Relaxed point defects in Se3Ga4Te (P3m1)

Each is one defect in a periodic cell, named by the atoms that it adds and removes. Nearby atoms may have rearranged, and its site needn't be the most stable one. Unless it was free, the lattice is the bulk crystal's, which may come from another functional.

One Ga vacancy (Ga27Se21Te7, charge -1), relaxed in r2SCAN+rVV10:
55
Lattice="7.675 6.6467 0 -1.9187 9.9701 0 0 0 16.312" pbc="T T T"
Se 2.092 7.814 1.548
Se 3.999 4.519 1.608
Se 3.929 11.023 1.577
Se 5.784 14.471 1.582
Se 0.119 4.401 1.807
Se 0.026 11.171 1.812
Se 6.055 7.923 2.196
Ga 2.054 5.638 2.718
Ga 0.106 8.824 2.68
Ga 2.076 12.234 2.693
Ga 5.777 12.248 2.691
Ga 5.848 5.534 2.944
Ga 3.871 8.911 2.921
Ga 0.257 2.373 3.514
Ga 1.915 5.564 5.134
Ga 0.005 8.681 5.1
Ga 1.931 12.173 5.101
Ga 5.585 12.213 5.108
Ga 5.723 5.516 5.384
Ga 3.822 8.764 5.353
Te -0.109 4.045 5.79
Te -0.323 11.134 5.811
Te 3.728 4.335 6.598
Te 3.752 11.056 6.605
Te 5.802 14.314 6.615
Te 1.832 7.685 6.658
Te 5.777 7.745 6.652
Se -0.02 2.227 9.96
Se 1.875 5.536 9.997
Se 5.72 5.531 9.976
Se -0.04 8.88 9.991
Se 3.792 8.869 9.985
Se 1.88 12.185 9.992
Se 5.727 12.184 9.992
Ga -0.028 4.423 11.127
Ga 3.811 4.431 11.117
Ga 1.886 7.757 11.116
Ga 5.741 7.76 11.077
Ga -0.03 11.091 11.126
Ga 3.812 11.079 11.118
Ga 5.728 14.406 11.115
Ga 5.749 7.763 13.518
Ga -0.024 4.426 13.565
Ga 3.819 4.437 13.557
Ga 1.901 7.756 13.554
Ga -0.026 11.098 13.563
Ga 3.821 11.085 13.556
Ga 5.738 14.416 13.554
Se -0.041 2.215 14.696
Se 1.886 5.542 14.681
Se 5.729 5.563 14.668
Se -0.024 8.879 14.675
Se 3.825 8.861 14.658
Se 1.892 12.194 14.686
Se 5.729 12.2 14.68

One Ga vacancy (Ga27Se21Te7, charge -3), loosely relaxed in r2SCAN+rVV10:
55
Lattice="7.675 6.6467 0 -1.9187 9.9701 0 0 0 16.312" pbc="T T T"
Se 0.037 4.412 1.689
Se 3.874 4.414 1.686
Se 1.964 7.743 1.691
Se 5.8 7.736 1.69
Se 0.037 11.063 1.684
Se 3.872 11.066 1.688
Se 5.802 14.387 1.691
Ga 0.03 2.199 2.828
Ga 1.945 5.527 2.826
Ga 5.782 5.519 2.826
Ga 0.033 8.851 2.827
Ga 3.874 8.852 2.828
Ga 1.941 12.172 2.825
Ga 5.783 12.17 2.826
Ga 0.036 2.194 5.266
Ga 1.946 5.536 5.259
Ga 5.776 5.528 5.26
Ga 0.031 8.86 5.265
Ga 3.875 8.851 5.262
Ga 1.936 12.179 5.264
Ga 5.779 12.177 5.262
Te 0.039 4.416 6.631
Te 3.869 4.423 6.644
Te 1.961 7.748 6.639
Te 5.8 7.737 6.642
Te 3.867 11.067 6.638
Te 5.795 14.398 6.635
Te 0.042 11.064 6.661
Se -0.066 2.23 9.975
Se 1.911 5.497 9.997
Se 5.753 5.592 9.976
Se -0.036 8.865 10.008
Se 3.749 8.875 9.993
Se 1.905 12.201 10.009
Se 5.734 12.196 9.965
Ga -0.038 4.371 11.068
Ga 3.881 4.381 11.071
Ga 1.814 7.747 11.071
Ga 5.753 7.831 11.071
Ga 3.781 11.135 11.072
Ga 5.789 14.423 11.068
Ga -0.008 11.114 12.635
Ga -0.039 4.398 13.517
Ga 3.874 4.405 13.514
Ga 1.827 7.745 13.511
Ga 5.739 7.824 13.515
Ga 3.799 11.132 13.522
Ga 5.771 14.415 13.517
Se -0.06 2.236 14.614
Se 1.907 5.511 14.612
Se 5.75 5.59 14.626
Se -0.039 8.876 14.586
Se 3.752 8.876 14.612
Se 1.91 12.209 14.599
Se 5.737 12.2 14.651

One Ga vacancy (Ga27Se21Te7, charge -2, atomic moments summing to 0.7 μB), loosely relaxed in r2SCAN+rVV10:
55
Lattice="7.675 6.6467 0 -1.9187 9.9701 0 0 0 16.312" pbc="T T T"
Se 3.941 4.453 1.62
Se 2.033 7.782 1.556
Se 3.937 11.025 1.593
Se 5.786 14.453 1.609
Se 0.087 4.419 1.793
Se 0.046 11.112 1.782
Se 5.917 7.832 1.934
Ga 2.01 5.603 2.733
Ga 0.093 8.836 2.714
Ga 2.04 12.176 2.714
Ga 5.793 12.23 2.722
Ga 3.878 8.851 2.839
Ga 5.801 5.558 2.856
Ga 0.146 2.301 3.583
Ga 0.039 8.764 5.145
Ga 1.943 12.165 5.131
Ga 5.693 12.194 5.144
Ga 1.94 5.563 5.159
Ga 5.764 5.552 5.3
Ga 3.855 8.783 5.284
Te -0.019 4.125 6.002
Te -0.204 11.14 6.058
Te 3.813 4.37 6.57
Te 1.89 7.71 6.637
Te 5.817 7.77 6.584
Te 3.813 11.058 6.574
Te 5.806 14.349 6.587
Se -0.03 2.23 9.957
Se 1.868 5.539 9.986
Se 5.714 5.545 9.973
Se -0.047 8.889 9.982
Se 3.79 8.87 9.984
Se 1.874 12.188 9.977
Se 5.719 12.189 9.988
Ga -0.033 4.428 11.12
Ga 3.807 4.433 11.111
Ga 1.875 7.76 11.11
Ga 5.735 7.766 11.088
Ga -0.035 11.098 11.118
Ga 3.802 11.082 11.114
Ga 5.722 14.412 11.112
Ga 5.736 7.771 13.535
Ga -0.032 4.433 13.563
Ga 3.812 4.441 13.558
Ga 1.889 7.763 13.554
Ga -0.031 11.102 13.561
Ga 3.809 11.087 13.556
Ga 5.733 14.42 13.557
Se -0.044 2.222 14.697
Se 1.875 5.548 14.682
Se 5.722 5.565 14.676
Se -0.033 8.887 14.682
Se 3.808 8.868 14.67
Se 1.883 12.196 14.689
Se 5.717 12.201 14.681

One Te vacancy (Ga28Se21Te6, charge +2), relaxed in r2SCAN+rVV10:
55
Lattice="7.675 6.6467 0 -1.9187 9.9701 0 0 0 16.312" pbc="T T T"
Se 3.855 4.445 1.633
Se 1.992 7.743 1.637
Se 5.775 7.719 1.631
Se 0.034 11.064 1.594
Se 3.904 11.073 1.649
Se 5.776 14.373 1.626
Se 0.03 4.451 1.654
Ga 0.023 2.202 2.647
Ga 0.03 8.846 2.645
Ga 1.939 12.181 2.647
Ga 1.94 5.544 2.789
Ga 5.78 5.51 2.77
Ga 3.881 8.863 2.774
Ga 5.787 12.191 2.807
Ga -0.246 2.347 5.073
Ga 0.04 8.554 5.071
Ga 2.173 12.357 5.074
Ga 5.778 5.457 5.214
Ga 1.903 5.58 5.237
Ga 3.917 8.882 5.216
Ga 5.804 12.201 5.273
Te 5.857 7.683 6.634
Te 3.807 11.102 6.647
Te 0.07 4.347 6.676
Te 3.798 4.391 6.656
Te 1.949 7.875 6.657
Te 5.845 14.474 6.676
Se -0.027 2.218 9.991
Se 1.883 5.548 9.994
Se 5.722 5.55 9.995
Se -0.034 8.882 9.984
Se 3.8 8.871 9.991
Se 1.879 12.188 9.987
Se 5.722 12.198 9.995
Ga -0.027 4.434 11.121
Ga 3.812 4.429 11.119
Ga 1.887 7.767 11.12
Ga 5.734 7.768 11.121
Ga -0.022 11.085 11.128
Ga 3.81 11.087 11.12
Ga 5.738 14.416 11.121
Ga -0.026 4.442 13.56
Ga 3.814 4.438 13.559
Ga 1.895 7.761 13.56
Ga 5.724 7.765 13.56
Ga -0.02 11.085 13.564
Ga 3.818 11.081 13.56
Ga 5.729 14.412 13.56
Se -0.036 2.222 14.675
Se 1.885 5.548 14.677
Se 5.721 5.551 14.678
Se -0.035 8.872 14.68
Se 3.799 8.872 14.685
Se 1.891 12.194 14.68
Se 5.722 12.198 14.679

One Te vacancy (Ga28Se21Te6, charge -2), loosely relaxed in r2SCAN+rVV10:
55
Lattice="7.675 6.6467 0 -1.9187 9.9701 0 0 0 16.312" pbc="T T T"
Se -0.06 11.023 1.488
Se -0.023 4.464 1.6
Se 5.676 7.679 1.602
Se 3.788 4.34 1.72
Se 1.954 7.729 1.685
Se 5.739 14.401 1.657
Se 3.8 11.076 1.757
Ga -0.06 2.18 2.774
Ga 1.87 5.51 2.806
Ga 5.706 5.492 2.793
Ga 3.859 8.833 2.837
Ga 0.008 8.892 2.816
Ga 5.757 12.198 2.787
Ga 1.724 12.078 2.885
Ga 0.554 2.15 5.19
Ga 5.742 5.423 5.234
Ga 1.917 5.527 5.247
Ga 0.371 9.322 5.237
Ga 5.81 12.285 5.219
Ga 4.068 8.907 5.278
Ga 1.183 11.715 5.263
Te 3.772 4.181 6.506
Te 6.045 7.697 6.487
Te 3.782 11.196 6.484
Te 6.019 14.608 6.456
Te -0.015 4.402 6.58
Te 2.087 7.769 6.573
Se -0.009 2.224 9.987
Se 1.899 5.561 9.975
Se 5.732 5.555 9.958
Se -0.016 8.896 9.985
Se 3.83 8.882 9.961
Se 1.89 12.191 9.982
Se 5.736 12.212 9.965
Ga 3.825 4.445 11.097
Ga -0.012 4.454 11.103
Ga 1.922 7.782 11.1
Ga 5.747 7.762 11.103
Ga -0.009 11.097 11.141
Ga 3.833 11.092 11.095
Ga 5.741 14.426 11.102
Ga -0.016 4.459 13.545
Ga 3.824 4.458 13.542
Ga 1.911 7.783 13.543
Ga 5.732 7.775 13.547
Ga 3.826 11.101 13.538
Ga 5.74 14.425 13.545
Ga -0.011 11.106 13.578
Se -0.036 2.243 14.674
Se 1.894 5.568 14.668
Se 5.731 5.561 14.677
Se -0.024 8.879 14.675
Se 3.811 8.894 14.677
Se 1.908 12.217 14.678
Se 5.731 12.209 14.674

One Te vacancy (Ga28Se21Te6, charge -4), loosely relaxed in r2SCAN+rVV10:
55
Lattice="7.675 6.6467 0 -1.9187 9.9701 0 0 0 16.312" pbc="T T T"
Se -0.023 11.112 1.523
Se 0.013 4.459 1.624
Se 5.697 7.68 1.614
Se 3.835 4.371 1.687
Se 3.878 11.048 1.692
Se 5.8 14.443 1.748
Se 1.874 7.79 1.781
Ga -0.065 2.193 2.812
Ga 1.913 5.518 2.812
Ga 5.721 5.501 2.821
Ga 3.858 8.831 2.822
Ga 5.792 12.189 2.789
Ga -0.018 9.05 2.944
Ga 1.859 12.105 2.852
Ga 0.193 1.663 5.227
Ga 1.952 5.486 5.248
Ga 5.932 12.16 5.216
Ga 5.73 5.276 5.255
Ga 3.891 8.775 5.256
Ga -0.009 9.765 5.304
Ga 1.696 11.6 5.279
Te 0.097 4.115 6.462
Te 3.761 4.05 6.493
Te 1.877 7.762 6.532
Te 6.007 14.512 6.473
Te 5.701 7.515 6.599
Te 3.973 11.053 6.56
Se 0.03 1.932 9.638
Se 5.657 12.252 9.795
Se 1.807 5.458 10.021
Se 5.687 5.493 10.033
Se 0.019 8.786 10.036
Se 3.815 8.857 10.019
Se 1.851 12.172 10.032
Ga 5.835 7.781 11.011
Ga 3.737 4.442 11.144
Ga -0.097 11.041 11.067
Ga 3.878 11.124 11.058
Ga 5.751 14.309 11.106
Ga -0.29 4.15 11.161
Ga 1.903 7.618 11.167
Ga 5.89 7.973 13.448
Ga 0.042 5.212 13.476
Ga -0.096 11.215 13.505
Ga 3.879 11.217 13.494
Ga 5.771 14.441 13.542
Ga 3.842 4.565 13.585
Ga 1.977 7.758 13.6
Se 0.027 2.469 14.588
Se 5.806 5.717 14.566
Se 0.008 8.943 14.606
Se 3.909 9.011 14.559
Se 1.875 12.245 14.579
Se 5.519 12.377 14.844
Se 2.237 5.752 14.972

One Te vacancy (Ga28Se21Te6, charge -1, atomic moments summing to 0.6 μB), relaxed in r2SCAN+rVV10:
55
Lattice="7.675 6.6467 0 -1.9187 9.9701 0 0 0 16.312" pbc="T T T"
Se -0.012 11.039 1.467
Se 0.014 4.423 1.665
Se 3.816 4.374 1.712
Se 1.974 7.75 1.682
Se 5.758 7.696 1.683
Se 3.826 11.08 1.738
Se 5.779 14.392 1.661
Ga 0.051 2.148 2.781
Ga 1.906 5.539 2.81
Ga 5.747 5.473 2.81
Ga 3.88 8.848 2.836
Ga 0.027 8.912 2.775
Ga 1.782 12.102 2.84
Ga 5.773 12.189 2.79
Ga 0.504 2.049 5.228
Ga 5.73 5.406 5.241
Ga 1.875 5.58 5.242
Ga 0.246 9.33 5.203
Ga 1.285 11.773 5.238
Ga 5.786 12.272 5.215
Ga 4.025 8.896 5.27
Te 3.728 4.225 6.505
Te 5.983 7.683 6.521
Te 3.727 11.199 6.484
Te 5.987 14.592 6.493
Te -0.02 4.353 6.553
Te 2.01 7.837 6.575
Se -0.018 2.224 9.982
Se 1.893 5.563 9.978
Se 5.728 5.555 9.964
Se -0.022 8.896 9.986
Se 3.822 8.885 9.961
Se 1.888 12.193 9.987
Se 5.733 12.209 9.971
Ga -0.016 4.448 11.101
Ga 3.821 4.447 11.1
Ga 1.916 7.782 11.101
Ga 5.737 7.767 11.1
Ga -0.015 11.099 11.133
Ga 3.83 11.091 11.101
Ga 5.737 14.424 11.101
Ga 3.82 4.449 13.54
Ga -0.02 4.453 13.541
Ga 1.907 7.774 13.541
Ga 5.729 7.772 13.541
Ga 3.826 11.092 13.542
Ga 5.737 14.419 13.541
Ga -0.014 11.102 13.567
Se -0.039 2.238 14.664
Se 1.892 5.559 14.664
Se 5.728 5.558 14.667
Se -0.027 8.875 14.664
Se 3.808 8.884 14.675
Se 1.905 12.209 14.672
Se 5.729 12.206 14.67

One Se vacancy (Ga28Se20Te7, charge +2), relaxed in r2SCAN+rVV10:
55
Lattice="7.675 6.6467 0 -1.9187 9.9701 0 0 0 16.312" pbc="T T T"
Se 0.046 4.409 1.575
Se 3.902 4.435 1.587
Se 1.922 7.723 1.582
Se 5.743 7.753 1.583
Se 3.859 11.077 1.576
Se 5.788 14.416 1.579
Ga 5.784 12.18 2.737
Ga 1.966 5.478 2.78
Ga 5.804 5.575 2.787
Ga 3.79 8.861 2.776
Ga -0.4 2.429 2.908
Ga 0.021 8.384 2.919
Ga 2.342 12.417 2.913
Ga 1.95 5.533 5.216
Ga 5.772 5.556 5.223
Ga 3.834 8.865 5.213
Ga 5.772 12.187 5.198
Ga 0.002 2.227 5.297
Ga 0.012 8.826 5.306
Ga 1.961 12.195 5.301
Te 3.868 4.443 6.607
Te 0.031 4.458 6.589
Te 1.96 7.737 6.608
Te 5.762 7.757 6.601
Te 0.029 11.07 6.555
Te 3.888 11.062 6.599
Te 5.749 14.385 6.603
Se -0.028 2.218 9.962
Se 1.89 5.54 9.971
Se 5.727 5.545 9.972
Se -0.027 8.867 9.956
Se 3.807 8.865 9.971
Se 1.895 12.189 9.96
Se 5.727 12.195 9.971
Ga -0.022 4.433 11.092
Ga 3.819 4.43 11.095
Ga 1.896 7.755 11.093
Ga 5.739 7.76 11.094
Ga -0.015 11.079 11.083
Ga 3.819 11.08 11.093
Ga 5.742 14.413 11.094
Ga -0.023 4.434 13.532
Ga 3.818 4.429 13.536
Ga 1.896 7.762 13.535
Ga 5.739 7.76 13.534
Ga -0.013 11.082 13.52
Ga 3.815 11.082 13.533
Ga 5.743 14.414 13.534
Se 5.725 12.195 14.649
Se -0.021 2.215 14.652
Se 1.888 5.543 14.651
Se 5.729 5.546 14.655
Se -0.027 8.879 14.66
Se 3.807 8.868 14.656
Se 1.885 12.186 14.659

One Se vacancy (Ga28Se20Te7, charge -2), loosely relaxed in r2SCAN+rVV10:
55
Lattice="7.675 6.6467 0 -1.9187 9.9701 0 0 0 16.312" pbc="T T T"
Se 0.029 4.427 1.697
Se 3.869 4.42 1.691
Se 1.955 7.742 1.694
Se 5.776 7.734 1.682
Se 0.037 11.058 1.695
Se 3.868 11.058 1.691
Se 5.784 14.39 1.702
Ga 0.014 2.197 2.803
Ga 1.942 5.529 2.831
Ga 5.77 5.528 2.835
Ga 0.025 8.845 2.831
Ga 3.859 8.85 2.836
Ga 1.943 12.176 2.827
Ga 5.769 12.171 2.832
Ga 0.014 2.198 5.229
Ga 1.943 5.533 5.263
Ga 5.766 5.529 5.269
Ga 0.025 8.839 5.261
Ga 3.848 8.851 5.27
Ga 1.929 12.187 5.26
Ga 5.753 12.172 5.264
Te 0.023 4.406 6.614
Te 1.947 7.738 6.65
Te 5.795 7.75 6.635
Te 0.015 11.064 6.621
Te 3.843 11.065 6.642
Te 5.782 14.392 6.632
Te 3.86 4.421 6.651
Se 1.738 5.386 10.019
Se 5.735 5.686 10.011
Se -0.008 8.766 9.959
Se 1.677 12.178 9.981
Se 5.579 12.219 9.952
Se 3.896 8.774 10.063
Ga 3.811 4.446 11.027
Ga 1.903 7.644 11.05
Ga 6.616 8.298 11.007
Ga -0.459 10.996 11.019
Ga 3.647 11.028 10.998
Ga 5.67 14.429 11.038
Ga -0.363 4.152 11.051
Ga 5.937 7.878 13.359
Ga 3.803 11.122 13.443
Ga -0.008 4.469 13.494
Ga 3.853 4.467 13.478
Ga 1.922 7.741 13.484
Ga 0.014 11.12 13.475
Ga 5.764 14.417 13.479
Se 5.77 5.646 14.538
Se 3.881 8.875 14.504
Se 0.002 8.85 14.64
Se 5.692 12.217 14.636
Se 1.939 5.561 14.657
Se 1.943 12.234 14.653
Se 0.057 2.288 14.762

One Se vacancy (Ga28Se20Te7, charge -1, atomic moments summing to 0.6 μB), relaxed in r2SCAN+rVV10:
55
Lattice="7.675 6.6467 0 -1.9187 9.9701 0 0 0 16.312" pbc="T T T"
Se 0.033 4.428 1.686
Se 3.868 4.42 1.683
Se 1.959 7.743 1.679
Se 5.78 7.733 1.674
Se 0.042 11.057 1.685
Se 3.868 11.064 1.679
Se 5.79 14.391 1.688
Ga 0.02 2.198 2.788
Ga 1.944 5.532 2.817
Ga 5.775 5.524 2.819
Ga 0.031 8.844 2.817
Ga 3.863 8.852 2.817
Ga 1.945 12.177 2.818
Ga 5.772 12.173 2.817
Ga 0.021 2.2 5.212
Ga 1.945 5.536 5.247
Ga 5.773 5.532 5.249
Ga 0.029 8.848 5.247
Ga 3.854 8.859 5.248
Ga 1.934 12.184 5.25
Ga 5.761 12.169 5.247
Te 0.03 4.406 6.597
Te 3.867 4.424 6.626
Te 1.954 7.744 6.623
Te 5.797 7.754 6.607
Te 0.018 11.069 6.608
Te 3.851 11.066 6.626
Te 5.788 14.391 6.607
Se 1.753 5.403 10.008
Se 5.799 5.709 10.019
Se -0.004 8.83 9.965
Se 1.744 12.22 10.003
Se 5.657 12.181 9.961
Se 3.916 8.793 10.051
Ga 6.337 8.161 11.042
Ga -0.401 11.115 11.022
Ga 3.708 11.054 11.026
Ga -0.252 4.148 11.078
Ga 3.826 4.495 11.051
Ga 1.9 7.675 11.061
Ga 5.73 14.416 11.052
Ga -0.036 4.402 13.54
Ga 3.841 4.477 13.49
Ga 1.904 7.741 13.494
Ga 5.87 7.839 13.457
Ga -0.057 11.125 13.505
Ga 3.792 11.095 13.467
Ga 5.758 14.406 13.49
Se 1.895 5.544 14.638
Se 5.764 5.598 14.585
Se -0.011 8.871 14.625
Se 3.84 8.864 14.56
Se 1.898 12.225 14.612
Se 5.694 12.197 14.628
Se 0.014 2.255 14.8

One interstitial Ga atom (Ga29Se21Te7, charge -1), relaxed in r2SCAN+rVV10:
57
Lattice="7.675 6.6467 0 -1.9187 9.9701 0 0 0 16.312" pbc="T T T"
Se 1.941 7.75 1.649
Se 3.859 11.062 1.646
Se 0.018 4.419 1.661
Se 3.853 4.41 1.667
Se 5.767 7.736 1.66
Se 0.021 11.066 1.651
Se 5.776 14.385 1.658
Ga 0.008 2.198 2.779
Ga 1.926 5.535 2.782
Ga 5.764 5.521 2.786
Ga 0.01 8.854 2.777
Ga 3.843 8.857 2.788
Ga 1.935 12.165 2.786
Ga 5.76 12.17 2.785
Ga 0.005 2.206 5.205
Ga 1.923 5.535 5.21
Ga 5.758 5.54 5.21
Ga 0.007 8.86 5.203
Ga 3.842 8.857 5.218
Ga 1.927 12.184 5.214
Ga 5.771 12.18 5.213
Te 0.021 4.415 6.58
Te 3.853 4.428 6.578
Te 1.93 7.747 6.579
Te 5.777 7.749 6.585
Te 0.013 11.07 6.575
Te 3.859 11.076 6.583
Te 5.769 14.404 6.572
Se 3.735 8.889 9.903
Se 1.739 12.329 9.903
Se 5.798 12.317 9.885
Se -0.079 2.291 10.024
Se 1.833 5.61 9.958
Se 5.669 5.618 9.979
Se -0.101 8.964 10
Ga 3.787 11.22 10.885
Ga 3.744 4.543 11.093
Ga 1.825 7.845 11.111
Ga 5.668 7.899 11.122
Ga 5.669 14.483 11.096
Ga -0.08 4.482 11.175
Ga -0.019 11.126 11.192
Ga 2.329 10.504 12.817
Ga 5.182 10.522 12.878
Ga 3.774 4.438 13.543
Ga 5.652 7.735 13.55
Ga 1.801 7.776 13.545
Ga 5.686 14.413 13.534
Ga 0.092 4.605 13.638
Ga -0.224 11.19 13.639
Se 3.741 8.99 14.582
Se -0.198 2.312 14.726
Se 5.682 5.522 14.688
Se -0.133 8.911 14.673
Se 1.777 12.223 14.654
Se 5.771 12.267 14.678
Se 1.989 5.613 14.807

One interstitial Ga atom (Ga29Se21Te7, charge -3), loosely relaxed in r2SCAN+rVV10:
57
Lattice="7.675 6.6467 0 -1.9187 9.9701 0 0 0 16.312" pbc="T T T"
Se 3.604 10.823 1.285
Se 0.277 4.179 1.394
Se 5.771 14.141 1.566
Se 3.926 4.35 1.681
Se 1.871 7.526 1.672
Se 5.813 7.607 1.703
Se -0.001 10.84 1.693
Ga 3.784 8.768 2.605
Ga 5.768 11.595 2.595
Ga 1.958 12.025 2.624
Ga 0.059 2.133 2.731
Ga 1.895 5.34 2.791
Ga 5.912 5.315 2.78
Ga -0.096 8.568 2.787
Ga 6.388 12.417 4.899
Ga 3.824 8.947 4.999
Ga 2.141 12.125 5.024
Ga 0.109 2.286 5.163
Ga 1.923 5.437 5.226
Ga 5.958 5.384 5.222
Ga -0.086 8.63 5.212
Te 5.766 7.738 6.348
Te 4.197 11.173 6.252
Te 0.188 11.007 6.378
Te 3.935 4.337 6.478
Te 2.023 7.75 6.482
Te 0.137 4.335 6.772
Te 5.807 14.353 6.909
Ga 0.068 0.187 8.321
Se 1.727 5.735 9.927
Se 5.736 5.699 10.008
Se 3.807 9.008 9.984
Se 1.843 12.265 9.977
Se 0.004 2.425 10.137
Se 5.632 12.279 10.116
Se -0.12 9.016 10.155
Ga 1.94 7.875 11.126
Ga 5.695 7.91 11.143
Ga 3.638 11.221 11.137
Ga -0.032 4.655 11.213
Ga 0.062 11.289 11.201
Ga 5.633 14.504 11.202
Ga 3.699 5.802 11.636
Ga 3.716 4.294 13.539
Ga 1.9 7.732 13.546
Ga 5.635 7.721 13.545
Ga -0.052 4.493 13.635
Ga -0.06 11.115 13.622
Ga 3.718 11.095 13.578
Ga 5.636 14.456 13.629
Se -0.095 2.242 14.688
Se 5.658 5.575 14.745
Se -0.091 8.879 14.682
Se 3.772 8.867 14.682
Se 5.638 12.208 14.695
Se 1.818 5.598 14.77
Se 1.835 12.134 14.842

One interstitial Te atom (Ga28Se21Te8, charge +2), relaxed in r2SCAN+rVV10:
57
Lattice="7.675 6.6467 0 -1.9187 9.9701 0 0 0 16.312" pbc="T T T"
Se 3.816 4.377 1.378
Se 5.705 7.607 1.436
Se 5.723 14.239 1.413
Se 0.04 4.37 1.49
Se 1.95 7.556 1.529
Se 3.928 10.903 1.461
Se 0.01 10.96 1.6
Ga 2.04 12.151 2.414
Ga -0.115 2.146 2.499
Ga 5.735 5.387 2.5
Ga -0.026 8.634 2.513
Ga 3.82 8.713 2.629
Ga 5.777 12.077 2.631
Ga 1.952 5.357 2.711
Ga 2.325 12.256 4.815
Ga -0.324 2.17 4.899
Ga -0.003 8.384 4.914
Ga 5.892 5.339 4.953
Ga 3.813 8.67 5.056
Ga 5.825 12.018 5.079
Ga 1.948 5.259 5.19
Te 0.052 10.966 5.415
Te 3.889 10.904 6.425
Te -0.02 4.174 6.534
Te 5.693 7.475 6.467
Te 1.902 7.573 6.482
Te 5.764 14.267 6.503
Te 3.844 4.184 6.788
Te 0.797 11.843 7.997
Se 1.88 5.695 10
Se 5.714 5.698 10.014
Se 3.79 9.004 9.973
Se -0.056 9.053 10.008
Se 5.734 12.328 9.98
Se -0.083 2.343 10.079
Se 1.894 12.4 10.501
Ga -0.024 4.585 11.145
Ga 1.877 7.925 11.123
Ga 5.714 14.537 11.132
Ga 5.685 7.899 11.174
Ga 3.953 11.139 11.197
Ga 3.804 4.795 11.263
Ga -0.165 11.169 11.312
Ga -0.023 4.542 13.578
Ga 1.874 7.873 13.568
Ga 5.702 7.86 13.606
Ga 3.838 11.153 13.617
Ga 5.734 14.502 13.573
Ga 3.803 4.61 13.667
Ga -0.083 11.162 13.713
Se -0.085 2.348 14.737
Se 1.845 5.678 14.716
Se 5.761 5.654 14.72
Se -0.046 8.932 14.743
Se 3.77 8.948 14.718
Se 1.891 12.303 14.659
Se 5.731 12.293 14.692

One interstitial Te atom (Ga28Se21Te8, charge +4), relaxed in r2SCAN+rVV10:
57
Lattice="7.675 6.6467 0 -1.9187 9.9701 0 0 0 16.312" pbc="T T T"
Se 0.079 4.376 1.498
Se 3.849 4.419 1.539
Se 3.849 11.012 1.493
Se 5.772 14.368 1.54
Se 1.921 7.688 1.556
Se 5.788 7.682 1.6
Se 0.009 10.999 1.581
Ga 5.796 12.122 2.497
Ga 0.018 2.195 2.642
Ga 3.838 8.807 2.591
Ga 1.924 12.158 2.552
Ga 1.931 5.494 2.696
Ga 5.766 5.454 2.687
Ga 0.005 8.78 2.68
Ga 5.811 11.808 4.914
Ga 3.605 8.953 5.017
Ga 2.172 12.325 4.973
Ga 0.02 2.247 5.063
Ga 5.733 5.419 5.122
Ga 1.935 5.522 5.131
Ga 0.006 8.74 5.114
Te 5.69 7.763 6.384
Te 0.097 11.079 6.405
Te 0.006 4.434 6.549
Te 3.877 11.099 6.518
Te 3.813 4.38 6.575
Te 1.94 7.734 6.588
Te 5.747 14.225 6.601
Te -1.883 9.934 8.192
Se 1.9 5.542 9.979
Se 3.87 8.886 9.97
Se 1.888 12.159 9.985
Se 5.711 12.229 9.993
Se 5.757 5.58 10.149
Se -0.004 2.243 10.153
Se -0.029 8.889 10.158
Ga 3.749 4.36 11.133
Ga 2.051 7.72 11.129
Ga -0.04 4.568 11.157
Ga 3.829 11.084 11.153
Ga 5.707 7.83 11.256
Ga 0.048 11.14 11.269
Ga 5.731 14.341 11.27
Ga -0.03 4.415 13.609
Ga 3.872 4.439 13.603
Ga 1.89 7.789 13.594
Ga 3.831 11.079 13.596
Ga 5.73 7.768 13.673
Ga 0.002 11.09 13.689
Ga 5.752 14.397 13.686
Se 1.907 5.55 14.622
Se -0.025 2.232 14.738
Se 5.736 5.548 14.739
Se -0.004 8.862 14.741
Se 3.786 8.873 14.718
Se 1.926 12.217 14.72
Se 5.741 12.167 14.729

One interstitial Te atom (Ga28Se21Te8, charge -2), loosely relaxed in r2SCAN+rVV10:
57
Lattice="7.675 6.6467 0 -1.9187 9.9701 0 0 0 16.312" pbc="T T T"
Se 0.046 4.375 1.533
Se 5.804 7.694 1.537
Se 5.803 14.339 1.531
Se 3.887 4.369 1.621
Se 1.965 7.709 1.571
Se 0.022 11.019 1.603
Se 3.903 11.014 1.594
Ga 0.003 2.181 2.688
Ga 1.929 5.492 2.699
Ga 5.825 5.494 2.696
Ga 0.018 8.791 2.692
Ga 3.891 8.79 2.696
Ga 1.956 12.104 2.725
Ga 5.82 12.142 2.684
Ga 0.004 2.189 5.102
Ga 1.938 5.502 5.126
Ga 5.816 5.494 5.126
Ga 0.005 8.788 5.114
Ga 3.895 8.795 5.113
Ga 1.952 12.123 5.149
Ga 5.827 12.14 5.101
Te -0.004 11.012 6.45
Te 0.052 4.38 6.51
Te 3.884 4.4 6.468
Te 1.964 7.729 6.48
Te 5.811 7.703 6.508
Te 3.923 11.015 6.458
Te 5.796 14.328 6.512
Te 1.905 11.793 9.322
Se 1.784 5.749 9.702
Se 5.736 5.633 9.788
Se 0.074 2.346 9.929
Se 3.874 8.837 9.902
Se -0.317 8.89 9.852
Se 5.711 12.155 9.995
Ga 1.722 7.911 10.842
Ga 5.848 7.778 10.944
Ga 0.119 4.555 11.021
Ga 0.042 11.087 10.994
Ga 3.737 11.07 10.993
Ga 5.538 14.397 11.027
Ga 3.722 5.857 11.458
Se 3.609 3.54 12.024
Ga 2.121 7.536 13.245
Ga 5.714 7.619 13.375
Ga 0.079 4.382 13.461
Ga 0.056 10.946 13.466
Ga 3.732 11.016 13.451
Ga 5.697 14.327 13.459
Ga 3.773 4.2 14.224
Se 0.029 2.143 14.521
Se -0.008 8.693 14.502
Se 3.843 8.758 14.523
Se 5.71 12.08 14.519
Se 5.804 5.52 14.752
Se 1.807 5.581 14.806
Se 1.899 11.798 14.988
